Relaxed structures from a DFT study of the 180° domain wall on (10-10) in wurtzite Al0.574Zn0.213Ti0.213N

They can include metastable forms and reference structures, such as a clean host or a free molecule. Learned potentials proposed many of the starting structures, and made any amorphous part.

The alloy with the wall at one place (62 Al, 108 N, 23 Ti and 23 Zn atoms), relaxed in r2SCAN+rVV10:
216
Lattice="10.0784 0 0.0032 0 9.5378 -0.0027 0.0073 1.5843 24.8527" pbc="T T T"
N 2.756 2.278 0.913
N 2.635 5.43 0.926
Zn 4.791 5.53 0.92
N 7.682 5.507 0.907
Al 4.7 8.631 0.935
N 7.809 8.655 0.934
Ti 4.743 2.28 0.974
N 7.791 2.348 1.008
Al 9.747 2.295 1.012
Zn 9.816 5.524 0.968
Al 9.758 8.637 0.988
N 2.852 8.768 1.006
N 0.227 0.718 1.835
Al 2.145 0.675 1.823
N 5.329 3.818 1.805
Al 7.245 7.043 1.842
N 5.341 0.672 1.896
Ti 7.272 0.686 1.896
N 0.271 3.777 1.912
Ti 2.175 3.914 1.852
Al 7.217 3.998 1.855
N 0.165 7.174 1.926
Zn 2.148 7.157 1.912
N 5.36 7.166 1.868
N 2.774 0.803 3.598
N 7.848 4.003 3.624
N 7.851 0.635 3.667
Al 4.668 0.657 3.717
Al 9.755 0.678 3.701
N 2.631 3.942 3.746
Zn 4.711 3.911 3.721
Al 9.714 3.9 3.692
Ti 4.738 7.064 3.702
N 7.782 7.065 3.675
Al 9.693 7.122 3.673
N 2.874 6.987 3.794
N 5.346 8.68 4.524
N 5.137 2.189 4.625
N 0.248 2.295 4.611
Ti 2.227 2.29 4.617
Zn 7.174 2.35 4.571
N 0.252 5.5 4.576
Al 7.249 5.502 4.571
Al 7.236 8.625 4.63
N 0.123 8.67 4.591
Al 2.175 5.533 4.662
N 5.367 5.519 4.713
Zn 2.139 8.638 4.677
Al 9.744 2.279 6.447
N 7.872 5.534 6.42
N 7.829 8.568 6.392
Al 9.703 8.654 6.393
N 2.704 2.3 6.523
Ti 4.729 2.27 6.462
N 7.882 2.41 6.466
N 2.744 5.461 6.483
Al 4.675 5.548 6.455
Ti 9.808 5.511 6.451
Zn 4.659 8.631 6.463
N 2.677 8.671 6.574
N 0.214 0.701 7.313
N 5.255 0.806 7.336
N 0.296 7.081 7.253
Al 2.148 0.657 7.408
Zn 7.235 0.664 7.379
N 0.267 3.854 7.403
Al 2.179 3.909 7.4
Ti 7.294 3.903 7.367
N 5.311 3.964 7.374
N 5.297 6.965 7.428
Al 2.205 7.104 7.391
Al 7.165 7.131 7.389
N 7.737 7.141 9.135
Zn 4.606 0.643 9.206
N 2.557 0.726 9.225
Ti 9.787 0.678 9.23
N 7.86 3.802 9.183
N 2.753 3.884 9.21
Ti 4.717 3.922 9.248
Al 9.752 3.882 9.243
N 2.745 7.062 9.206
Al 4.681 7.106 9.197
Zn 9.684 7.054 9.206
N 7.886 0.7 9.358
Al 2.154 2.288 10.12
Al 7.261 2.284 10.11
N 0.307 5.385 10.137
Al 2.203 5.512 10.14
Zn 7.188 5.538 10.114
Al 2.172 8.646 10.124
N 5.329 8.593 10.064
Al 7.167 8.613 10.084
N 0.24 2.326 10.167
N 5.366 2.381 10.169
N 5.108 5.483 10.178
N 0.26 8.707 10.204
N 2.817 2.385 11.876
N 7.803 2.366 11.923
N 2.669 8.582 11.893
Zn 4.667 8.578 11.93
N 7.812 8.586 11.925
Ti 4.727 2.283 11.98
Al 9.722 2.304 11.99
N 2.729 5.481 11.975
Al 4.631 5.511 12.029
Ti 9.759 5.462 11.974
Al 9.736 8.653 11.988
N 7.848 5.462 12.059
N 0.271 3.856 12.772
N 5.274 3.897 12.841
Al 7.208 3.907 12.841
Al 2.184 7.087 12.811
Zn 2.222 10.225 12.797
Al 2.195 3.89 12.856
N 5.312 6.961 12.906
Al 7.189 7.049 12.864
N 0.228 7.092 12.871
Ti 7.412 10.222 12.855
N 5.446 10.302 12.913
N 9.978 10.259 12.936
N 2.447 3.768 14.658
N 7.285 3.777 14.7
N 2.26 7.146 14.688
N 7.339 7.185 14.725
Zn 0.42 3.877 14.84
Al 5.334 3.887 14.781
Al 5.437 7.019 14.773
Al 0.349 7.09 14.775
Al 0.329 10.237 14.759
Al 5.426 10.24 14.791
N 7.366 10.214 14.818
N 2.244 10.263 14.82
Al 2.911 2.3 15.603
N 4.911 5.461 15.566
Zn 7.913 5.497 15.63
Ti 2.86 8.645 15.606
N 4.82 8.674 15.621
N 4.838 2.252 15.672
Ti 7.913 2.317 15.686
Zn 2.92 5.441 15.654
N 9.931 5.566 15.671
Al 7.976 8.614 15.661
N 9.863 8.669 15.658
N 9.805 2.19 15.757
N 7.343 8.745 17.437
Al 0.365 2.238 17.52
N 2.289 2.277 17.465
Al 5.395 2.285 17.485
Ti 0.262 5.472 17.5
Zn 5.452 5.469 17.454
Al 5.438 8.645 17.451
Al 0.31 8.655 17.479
N 2.222 8.716 17.453
N 7.307 2.263 17.552
N 2.152 5.378 17.559
N 7.537 5.366 17.63
N 9.764 7.133 18.33
N 4.988 7.151 18.323
N 4.737 3.755 18.412
Al 2.864 3.887 18.361
Ti 7.779 7.036 18.447
Ti 2.861 10.208 18.382
N 4.808 10.232 18.393
Al 7.937 10.22 18.426
N 9.859 10.22 18.433
N 9.85 3.738 18.47
Al 7.951 3.806 18.473
Zn 3.013 6.974 18.46
N 7.298 3.728 20.23
Al 0.372 3.845 20.246
N 2.31 3.813 20.216
Ti 5.375 3.874 20.213
Zn 5.389 7.087 20.249
Al 0.314 10.159 20.241
Al 5.432 10.166 20.237
N 7.329 10.205 20.232
Zn 0.39 7.05 20.28
N 2.387 7.058 20.343
N 7.433 7.11 20.28
N 2.254 10.196 20.251
Al 7.914 2.222 21.118
N 9.858 2.235 21.148
N 4.721 5.346 21.099
Zn 8.009 5.436 21.146
Al 2.845 5.481 21.134
N 4.795 2.215 21.197
Ti 2.856 2.257 21.162
N 9.988 5.303 21.205
Al 2.937 8.575 21.181
Al 7.95 8.63 21.187
N 4.79 8.777 21.232
N 9.803 8.751 21.227
N 7.367 2.242 22.945
N 2.22 8.627 22.928
Al 5.433 2.211 23.024
Ti 0.287 2.27 23.016
N 2.214 2.385 22.973
N 2.288 5.392 22.994
Al 0.365 5.491 22.96
Zn 5.402 5.504 22.952
Al 0.344 8.615 22.965
N 7.338 8.623 22.997
Al 5.432 8.679 22.98
N 7.398 5.486 23.117
N 9.867 7.046 23.786
N 4.706 7.163 23.773
N 4.851 3.754 23.915
Al 2.924 3.887 23.86
Ti 7.823 3.918 23.893
Ti 2.847 7.078 23.879
Al 7.971 7.09 23.918
Zn 2.886 10.195 23.906
N 5.031 10.229 23.946
Al 7.837 10.177 23.888
N 9.819 10.218 23.916
N 9.822 3.894 23.952

The alloy with the wall at one place (62 Al, 108 N, 23 Ti and 23 Zn atoms), relaxed in r2SCAN+rVV10:
216
Lattice="10.0784 0 -0.0095 0 9.5378 -0.0074 -0.024 1.5719 24.856" pbc="T T T"
N 2.742 2.383 0.878
N 7.795 2.409 0.927
Al 9.733 5.496 0.926
N 2.746 8.525 0.893
N 7.681 8.525 0.867
Al 4.696 2.267 0.958
Al 9.671 2.333 0.951
N 7.785 5.432 0.98
N 2.812 5.485 1.01
Al 4.706 5.467 0.995
Zn 9.795 8.634 0.999
Al 4.635 8.676 1.001
Zn 2.167 0.669 1.838
N 5.178 0.698 1.756
Zn 7.149 0.718 1.842
N 0.127 0.82 1.833
Al 7.152 3.849 1.846
N 0.23 3.924 1.808
Ti 2.195 3.871 1.812
Al 2.149 7.062 1.819
N 5.264 3.887 1.85
N 0.27 6.937 1.924
N 5.253 7.057 1.893
Ti 7.206 7.081 1.851
Al 9.68 3.911 3.618
N 7.792 3.977 3.632
Zn 4.607 0.721 3.667
Ti 9.851 0.706 3.656
N 2.831 3.928 3.666
Al 4.758 3.862 3.683
N 2.773 7.04 3.687
Al 4.702 7.047 3.708
N 7.826 7.03 3.725
Al 9.731 7.027 3.68
N 2.608 0.593 3.753
N 7.886 0.6 3.796
N 0.043 2.36 4.483
N 5.414 2.377 4.537
Ti 7.292 2.275 4.621
N 0.249 5.437 4.607
Ti 2.205 5.432 4.589
N 5.267 5.467 4.606
Al 7.186 5.466 4.612
N 5.359 8.529 4.615
Al 2.134 8.622 4.582
Al 7.24 8.608 4.636
Zn 2.115 2.224 4.673
N 0.249 8.516 4.654
Zn 4.645 2.328 6.418
N 7.72 2.381 6.447
Al 4.75 5.416 6.439
N 7.796 5.443 6.42
Al 9.689 5.393 6.415
N 7.829 8.495 6.415
N 2.713 8.611 6.432
Ti 4.724 8.648 6.411
Al 9.687 8.626 6.416
Zn 9.734 2.282 6.472
N 2.806 5.424 6.456
N 2.636 2.277 6.566
N 5.215 0.591 7.283
Al 2.103 0.709 7.342
Zn 7.201 0.68 7.306
N 0.257 7 7.335
Al 7.198 7.004 7.285
N 0.232 0.533 7.394
Al 2.122 3.817 7.379
Al 7.164 3.873 7.37
N 0.263 4.007 7.425
N 5.315 3.99 7.413
Ti 2.202 7.03 7.365
N 5.279 6.994 7.387
Al 9.753 0.713 9.144
N 2.809 3.849 9.131
N 7.794 6.995 9.143
N 2.606 0.63 9.186
Zn 4.646 0.774 9.157
Al 4.707 3.878 9.165
N 7.808 3.878 9.181
Al 9.691 3.877 9.152
Al 4.709 7.005 9.19
Ti 9.755 6.992 9.213
N 2.796 7.155 9.167
N 7.862 0.732 9.302
N 0.267 2.306 9.943
N 5.325 2.377 10.013
Ti 7.275 8.677 10.036
Ti 2.189 2.29 10.06
Al 7.185 2.329 10.1
Zn 2.273 5.434 10.136
Al 7.199 5.402 10.059
N 5.274 5.474 10.087
Al 2.139 8.644 10.084
N 5.351 8.552 10.095
N 0.035 5.456 10.171
N 0.152 8.622 10.159
N 2.346 2.243 11.95
Zn 0.198 2.334 12.001
Zn 5.333 2.337 11.983
N 7.475 2.31 11.956
Al 5.327 5.447 11.968
N 7.286 5.467 11.972
N 2.282 8.604 11.966
Ti 5.261 8.657 12.013
N 7.253 8.713 12.018
Al 0.345 5.443 12.059
N 2.189 5.554 12.067
Al 0.327 8.634 12.062
Al 7.896 3.857 12.889
N 4.853 3.981 12.937
Al 2.829 7.017 12.898
N 4.762 7.026 12.891
Ti 7.848 7.04 12.908
N 9.777 7.068 12.915
N 9.839 10.128 12.946
N 4.654 10.187 12.872
Ti 2.765 10.273 12.899
Al 7.951 10.339 12.904
Zn 2.833 3.929 12.996
N 9.756 3.993 12.967
Al 0.323 3.91 14.732
Ti 5.325 3.877 14.745
N 7.313 3.875 14.728
Al 5.349 7.001 14.731
N 7.258 6.962 14.685
N 2.198 7.127 14.662
N 7.377 10.333 14.66
N 2.146 3.773 14.843
Al 0.308 7.043 14.777
Al 0.259 10.224 14.755
N 2.199 10.283 14.801
Zn 5.408 10.259 14.778
Al 7.849 2.291 15.62
N 9.769 2.285 15.636
N 4.835 5.467 15.558
N 9.807 5.485 15.639
N 4.663 8.52 15.625
Zn 7.921 8.681 15.604
Al 2.804 2.327 15.712
Zn 2.833 5.406 15.727
Al 7.893 5.435 15.68
Ti 2.735 8.615 15.666
N 9.981 8.635 15.684
N 4.682 2.317 15.761
N 7.366 5.376 17.421
Ti 0.254 2.292 17.499
N 2.191 2.261 17.548
Al 5.322 2.33 17.508
N 7.268 2.278 17.474
Al 0.33 5.449 17.461
Zn 5.376 5.411 17.52
Al 0.331 8.596 17.499
Ti 5.264 8.583 17.491
N 7.188 8.689 17.506
N 2.197 5.433 17.641
N 2.252 8.644 17.576
N 9.746 3.861 18.292
Al 7.827 3.914 18.414
Zn 7.859 6.968 18.437
N 9.939 7.035 18.368
N 4.65 7.119 18.389
Ti 7.796 10.198 18.411
N 9.786 10.161 18.444
N 4.708 10.265 18.406
N 4.718 3.754 18.481
Al 2.853 3.887 18.478
Al 2.776 6.99 18.474
Al 2.789 10.239 18.455
Zn 0.356 3.85 20.248
N 7.225 3.947 20.181
N 7.194 10.134 20.231
N 2.341 3.828 20.267
Al 5.326 3.904 20.253
Ti 0.213 7.01 20.252
N 2.182 7.04 20.301
Zn 5.426 6.973 20.258
Al 0.348 10.215 20.293
N 2.258 10.218 20.254
Ti 5.268 10.23 20.292
N 7.424 7.05 20.372
N 4.675 5.393 21.125
Al 7.856 5.428 21.131
Al 7.891 8.617 21.148
N 9.872 2.175 21.188
Al 2.812 2.29 21.181
N 4.754 2.276 21.237
Zn 7.855 2.36 21.207
Al 2.831 5.405 21.18
N 9.76 5.479 21.211
Al 2.757 8.619 21.184
N 4.653 8.697 21.208
N 9.802 8.671 21.171
N 2.154 5.353 22.946
N 7.281 8.713 22.938
N 2.237 2.246 23.015
Ti 0.276 2.269 23.011
Al 0.277 5.448 23.019
Zn 5.306 5.411 22.978
N 7.4 5.397 22.977
Al 0.301 8.622 23.022
N 2.181 8.696 22.952
Ti 5.317 8.663 23.042
Al 5.359 2.301 23.09
N 7.228 2.276 23.131
N 9.766 10.191 23.808
N 4.718 3.792 23.947
Al 7.811 3.841 23.933
Al 2.841 3.875 23.854
N 9.768 3.887 23.902
Zn 2.705 7.006 23.857
Ti 7.641 6.998 23.884
N 9.721 7.059 23.88
Al 2.775 10.185 23.909
N 4.731 10.233 23.921
Al 7.867 10.26 23.892
N 5.154 7.132 24.059

The alloy with the wall at one place (62 Al, 108 N, 23 Ti and 23 Zn atoms), relaxed in r2SCAN+rVV10:
216
Lattice="10.0784 0 0 0 9.5378 0 -0.0473 1.5526 24.8572" pbc="T T T"
N 2.743 2.381 0.875
N 7.796 2.408 0.926
Al 9.735 5.495 0.933
N 2.747 8.525 0.892
N 7.681 8.523 0.865
Al 4.697 2.267 0.955
Al 9.672 2.332 0.958
N 7.786 5.431 0.977
N 2.811 5.484 1.01
Al 4.704 5.466 0.993
Zn 9.796 8.634 1.006
Al 4.637 8.675 0.998
Zn 2.168 0.67 1.835
N 5.178 0.698 1.753
Zn 7.15 0.717 1.837
N 0.13 0.82 1.831
Al 7.152 3.849 1.843
N 0.229 3.923 1.806
Ti 2.194 3.869 1.807
N 5.264 3.887 1.849
Al 2.149 7.061 1.815
Ti 7.206 7.079 1.847
N 0.271 6.937 1.922
N 5.253 7.055 1.891
Al 9.681 3.907 3.627
N 7.792 3.978 3.631
Zn 4.612 0.72 3.664
Ti 9.855 0.706 3.664
N 2.83 3.922 3.662
Al 4.759 3.86 3.682
N 2.774 7.038 3.687
Al 4.703 7.045 3.708
N 7.826 7.027 3.721
Al 9.732 7.026 3.687
N 2.612 0.595 3.752
N 7.889 0.598 3.79
N 0.049 2.357 4.481
N 5.416 2.374 4.534
Ti 7.293 2.273 4.612
N 0.248 5.436 4.601
Ti 2.201 5.425 4.578
N 5.262 5.465 4.61
Al 7.18 5.466 4.608
N 5.362 8.529 4.609
Al 2.136 8.622 4.573
Al 7.241 8.606 4.625
Zn 2.118 2.223 4.676
N 0.253 8.514 4.651
Zn 4.662 2.329 6.429
N 7.721 2.382 6.437
N 2.797 5.398 6.449
Al 4.733 5.405 6.448
Al 9.678 5.389 6.422
N 7.794 5.452 6.42
N 7.834 8.491 6.404
N 2.727 8.615 6.431
Ti 4.736 8.65 6.412
Al 9.689 8.633 6.425
Zn 9.722 2.267 6.494
N 2.669 2.275 6.57
N 5.195 0.593 7.289
Al 2.139 0.702 7.318
Zn 7.247 0.672 7.275
Al 2.114 3.811 7.34
Al 7.186 3.879 7.344
N 0.252 6.996 7.306
Ti 2.208 7.027 7.321
Al 7.202 7.01 7.276
N 0.248 0.536 7.368
N 0.234 3.988 7.38
N 5.312 3.983 7.398
N 5.236 6.993 7.378
N 2.243 0.63 9.243
Al 0.297 0.721 9.215
Zn 5.296 0.718 9.231
Al 0.306 3.858 9.235
N 2.215 3.857 9.217
Al 5.391 3.909 9.241
N 7.39 7.022 9.191
N 2.124 7.135 9.222
N 7.411 0.706 9.324
N 7.335 3.869 9.257
Ti 0.208 7.027 9.266
Al 5.383 6.991 9.251
N 9.816 2.285 10.014
Ti 2.855 2.305 10.086
Al 7.953 2.324 10.141
N 4.722 2.394 10.064
Al 7.858 5.406 10.136
Al 2.827 8.649 10.128
Ti 7.827 8.694 10.125
Zn 2.903 5.417 10.22
N 9.776 5.431 10.193
N 4.924 5.474 10.159
N 4.724 8.498 10.155
N 9.8 8.671 10.207
N 2.318 2.243 11.929
Zn 5.434 2.33 11.941
N 2.246 8.611 11.943
Zn 0.275 2.333 11.98
N 7.455 2.305 11.955
Al 0.344 5.433 12.039
Al 5.365 5.453 11.964
N 7.302 5.471 11.967
N 2.171 5.564 12.032
Al 0.332 8.652 12.042
Ti 5.27 8.664 11.98
N 7.254 8.713 12.024
N 4.64 10.182 12.849
Al 7.898 3.855 12.91
N 4.878 3.97 12.922
Al 2.823 7.021 12.886
N 4.772 7.039 12.896
Ti 7.852 7.049 12.928
N 9.78 7.072 12.915
Ti 2.746 10.279 12.898
Al 7.955 10.338 12.929
Zn 2.843 3.937 12.978
N 9.757 3.987 12.974
N 9.84 10.133 12.969
Al 0.327 3.912 14.725
Ti 5.321 3.88 14.74
N 7.312 3.876 14.736
Al 5.346 7.01 14.727
N 7.259 6.965 14.698
N 2.2 7.131 14.655
N 7.366 10.338 14.671
N 2.154 3.777 14.828
Al 0.31 7.045 14.77
Al 0.261 10.225 14.761
N 2.198 10.288 14.805
Zn 5.394 10.262 14.763
Al 7.849 2.295 15.628
N 9.769 2.289 15.649
N 4.835 5.472 15.553
N 9.81 5.487 15.646
N 4.661 8.527 15.627
Zn 7.921 8.685 15.612
Al 2.806 2.332 15.708
Zn 2.833 5.41 15.72
Al 7.896 5.437 15.686
Ti 2.735 8.617 15.664
N 9.98 8.635 15.696
N 4.682 2.32 15.759
N 7.366 5.378 17.424
Ti 0.255 2.295 17.5
N 2.192 2.265 17.545
Al 5.321 2.332 17.506
N 7.268 2.28 17.479
Zn 5.376 5.414 17.515
Al 0.331 5.45 17.458
Al 0.332 8.596 17.499
Ti 5.264 8.586 17.49
N 7.188 8.691 17.511
N 2.199 5.435 17.636
N 2.252 8.646 17.575
N 9.747 3.865 18.302
Al 7.828 3.916 18.417
Zn 7.859 6.97 18.439
N 9.94 7.036 18.378
N 4.65 7.12 18.387
Ti 7.797 10.2 18.414
N 4.708 10.268 18.405
N 4.719 3.757 18.479
Al 2.855 3.89 18.475
Al 2.777 6.991 18.471
Al 2.789 10.242 18.452
N 9.788 10.162 18.453
Zn 0.357 3.851 20.246
N 7.225 3.948 20.182
N 7.194 10.136 20.233
N 2.342 3.83 20.265
Al 5.326 3.905 20.251
Ti 0.214 7.011 20.251
N 2.183 7.04 20.299
Zn 5.426 6.974 20.255
Al 0.349 10.216 20.292
N 2.259 10.22 20.252
Ti 5.268 10.231 20.291
N 7.425 7.051 20.373
N 4.675 5.394 21.123
Al 7.857 5.429 21.13
Al 7.892 8.618 21.148
N 9.873 2.175 21.197
Al 2.813 2.291 21.178
N 4.755 2.277 21.235
Zn 7.856 2.361 21.206
Al 2.832 5.407 21.177
N 9.761 5.479 21.22
Al 2.757 8.62 21.181
N 4.653 8.698 21.207
N 9.803 8.672 21.179
N 2.156 5.353 22.944
N 7.281 8.713 22.938
N 2.238 2.247 23.013
Ti 0.277 2.269 23.009
Al 0.28 5.447 23.017
Zn 5.306 5.412 22.976
N 7.4 5.399 22.978
Al 0.303 8.623 23.019
N 2.182 8.697 22.95
Ti 5.316 8.662 23.04
Al 5.36 2.301 23.087
N 7.229 2.276 23.13
N 9.766 10.191 23.816
N 4.719 3.792 23.945
Al 7.812 3.841 23.931
Al 2.843 3.875 23.85
N 9.769 3.888 23.91
Zn 2.717 7.007 23.852
Ti 7.651 6.998 23.88
N 9.722 7.06 23.887
Al 2.776 10.185 23.907
N 4.731 10.233 23.92
Al 7.868 10.259 23.889
N 5.14 7.131 24.055

The alloy with the wall at one place (62 Al, 108 N, 23 Ti and 23 Zn atoms), relaxed in r2SCAN+rVV10:
216
Lattice="10.0784 0 0 0 9.5378 0 -0.0473 1.5526 24.8572" pbc="T T T"
N 2.75 2.385 0.881
N 7.803 2.412 0.931
Al 9.742 5.498 0.94
N 2.754 8.527 0.896
N 7.689 8.526 0.871
Al 4.704 2.269 0.962
Al 9.679 2.336 0.965
N 7.794 5.434 0.985
N 2.819 5.488 1.014
Al 4.713 5.469 0.998
Zn 9.802 8.635 1.014
Al 4.643 8.678 1.006
Zn 2.172 0.672 1.84
N 5.185 0.701 1.761
Zn 7.157 0.72 1.846
N 0.132 0.822 1.837
N 0.236 3.926 1.813
Ti 2.202 3.873 1.815
Al 2.155 7.065 1.823
N 5.27 3.89 1.854
Al 7.158 3.851 1.851
N 0.277 6.939 1.929
N 5.26 7.059 1.896
Ti 7.213 7.082 1.855
Al 9.683 3.915 3.632
N 7.795 3.982 3.638
Zn 4.612 0.724 3.671
Ti 9.853 0.709 3.669
N 2.835 3.932 3.669
Al 4.762 3.866 3.685
N 2.777 7.044 3.691
N 7.83 7.034 3.728
Al 9.735 7.03 3.694
Al 4.705 7.051 3.711
N 2.612 0.598 3.754
N 7.889 0.603 3.8
N 0.045 2.364 4.486
N 5.416 2.381 4.54
Ti 7.294 2.28 4.626
N 0.251 5.441 4.612
Ti 2.207 5.435 4.592
N 5.27 5.472 4.608
Al 7.188 5.471 4.618
N 5.361 8.532 4.618
Al 2.138 8.628 4.585
Al 7.241 8.611 4.64
Zn 2.117 2.228 4.674
N 0.252 8.52 4.657
Zn 4.643 2.336 6.418
Al 4.75 5.423 6.439
Al 9.686 5.396 6.429
N 7.794 5.45 6.428
N 7.827 8.498 6.418
N 2.715 8.622 6.434
Al 9.683 8.634 6.425
Ti 4.725 8.652 6.414
Zn 9.731 2.287 6.481
N 7.717 2.389 6.451
N 2.806 5.427 6.456
N 2.634 2.284 6.567
N 5.213 0.599 7.279
Al 2.1 0.717 7.345
Zn 7.201 0.683 7.312
N 0.249 7.007 7.336
Al 7.201 7.012 7.301
N 0.228 0.54 7.394
Al 2.121 3.823 7.384
Al 7.162 3.881 7.378
N 0.26 4.008 7.43
N 5.312 3.998 7.414
Ti 2.2 7.037 7.362
N 5.279 6.997 7.394
Zn 4.641 0.776 9.145
N 2.795 3.857 9.141
N 2.596 0.648 9.189
Al 9.749 0.719 9.152
Al 4.699 3.893 9.16
N 7.796 3.885 9.191
Al 9.685 3.873 9.162
Al 4.698 7.001 9.191
N 7.805 7.007 9.164
Ti 9.764 7.009 9.214
N 2.775 7.16 9.155
N 7.849 0.726 9.297
N 0.255 2.304 9.977
N 5.312 2.387 10.012
Ti 2.169 2.302 10.07
Al 7.153 2.329 10.104
Al 7.167 5.401 10.096
N 5.275 5.479 10.122
N 5.347 8.547 10.106
Al 2.129 8.655 10.096
Ti 7.255 8.687 10.076
Zn 2.159 5.436 10.163
N 0.082 5.457 10.163
N 0.189 8.633 10.165
N 2.667 2.227 11.918
Zn 4.709 2.333 11.881
N 7.665 2.294 11.911
Al 4.661 5.446 11.933
N 7.761 5.448 11.919
N 2.707 8.605 11.916
Ti 4.697 8.626 11.93
Zn 9.692 2.326 11.959
Al 9.685 5.43 12.011
N 2.831 5.583 11.997
N 7.819 8.714 11.963
Al 9.734 8.654 12.004
Al 7.251 3.84 12.844
Al 2.089 7.013 12.816
N 5.344 7.036 12.849
N 5.244 10.121 12.79
Al 7.174 10.322 12.841
Zn 2.165 3.939 12.87
N 5.319 3.976 12.852
Ti 7.292 7.042 12.872
N 0.125 7.053 12.856
N 0.286 10.138 12.908
Ti 2.194 10.262 12.885
N 0.052 3.963 12.951
N 7.329 6.954 14.738
N 2.204 7.118 14.682
N 7.438 10.328 14.658
Al 0.359 3.904 14.761
Ti 5.301 3.885 14.753
N 7.305 3.865 14.762
Al 0.287 7.036 14.783
Al 5.396 7.01 14.773
Al 0.244 10.222 14.794
Zn 5.393 10.235 14.838
N 2.244 10.278 14.847
N 2.213 3.773 14.859
Al 7.878 2.289 15.609
N 4.844 5.476 15.553
N 4.695 8.511 15.637
Zn 7.934 8.677 15.607
Al 2.845 2.322 15.722
N 9.795 2.287 15.657
Zn 2.847 5.42 15.718
Al 7.923 5.414 15.689
N 9.826 5.472 15.661
Ti 2.761 8.595 15.66
N 9.977 8.631 15.697
N 4.717 2.31 15.772
N 7.382 5.367 17.429
Ti 0.281 2.291 17.513
Al 5.354 2.327 17.52
N 7.298 2.27 17.477
Al 0.354 5.446 17.471
Zn 5.397 5.409 17.529
Al 0.352 8.591 17.501
Ti 5.286 8.581 17.509
N 7.206 8.687 17.519
N 2.215 2.261 17.556
N 2.219 5.431 17.644
N 2.272 8.638 17.574
N 9.767 3.86 18.311
Al 7.847 3.907 18.422
Zn 7.877 6.962 18.441
N 9.958 7.033 18.381
N 4.668 7.113 18.396
Ti 7.819 10.195 18.419
N 4.727 10.263 18.414
N 4.74 3.752 18.484
Al 2.874 3.887 18.481
Al 2.793 6.987 18.479
Al 2.807 10.234 18.458
N 9.811 10.157 18.457
N 7.242 3.944 20.187
N 7.211 10.134 20.238
Zn 0.375 3.849 20.257
N 2.36 3.828 20.271
Al 5.343 3.902 20.259
Ti 0.228 7.009 20.257
N 2.197 7.039 20.305
Zn 5.443 6.972 20.266
Al 0.367 10.212 20.299
N 2.275 10.216 20.258
Ti 5.285 10.229 20.3
N 7.442 7.048 20.376
N 4.69 5.392 21.13
Al 7.872 5.426 21.135
N 9.888 2.172 21.202
Al 2.828 2.288 21.185
N 4.77 2.275 21.242
Zn 7.871 2.358 21.214
Al 2.846 5.405 21.184
N 9.776 5.478 21.225
Al 2.772 8.617 21.189
Al 7.906 8.615 21.154
N 4.668 8.695 21.213
N 9.817 8.669 21.185
N 2.167 5.353 22.949
N 7.292 8.713 22.942
N 2.249 2.246 23.018
Ti 0.288 2.268 23.016
Al 0.29 5.448 23.025
Zn 5.318 5.411 22.984
N 7.412 5.397 22.981
Al 0.314 8.622 23.027
N 2.194 8.696 22.956
Ti 5.329 8.663 23.048
Al 5.371 2.301 23.096
N 7.24 2.276 23.136
N 9.777 10.191 23.821
Al 7.822 3.841 23.938
Al 2.852 3.875 23.858
N 9.78 3.888 23.916
Zn 2.716 7.006 23.862
Ti 7.654 6.997 23.888
N 9.732 7.06 23.894
Al 2.785 10.185 23.913
N 4.741 10.234 23.926
Al 7.879 10.26 23.896
N 4.728 3.792 23.951
N 5.164 7.131 24.063
